Relaxed structures from a DFT study of the gas-phase insertion WH2Cp2 + SiCl2 → WH(SiHCl2)Cp2

They can include metastable forms and fragments. Learned potentials proposed many of the starting structures.

The reactants' complex (10 C, 2 Cl, 12 H, 1 Si and 1 W atoms, singlet), relaxed in ωB97X-D3(BJ):
26
pbc="F F F"
W 0.152 -0.012 -0.005
C -0.418 -0.739 -2.096
H -1.328 -1.291 -2.321
C 0.855 -1.281 -1.71
H 1.086 -2.338 -1.602
C 1.79 -0.2 -1.564
H 2.847 -0.277 -1.318
C 1.09 1.002 -1.887
H 1.493 2.013 -1.852
C -0.246 0.669 -2.216
H -1.034 1.38 -2.464
C 0.319 0.051 2.31
H 0.603 0.954 2.845
C -1.01 -0.328 2.006
H -1.896 0.256 2.248
C -0.986 -1.54 1.262
H -1.856 -2.089 0.908
C 0.392 -1.925 1.129
H 0.752 -2.843 0.67
C 1.209 -0.93 1.767
H 2.29 -0.949 1.887
H 0.935 1.412 0.469
H -1.321 0.885 -0.009
Cl -3.203 2.434 -0.548
Si -1.128 2.731 -0.01
Cl -1.39 2.954 2.102
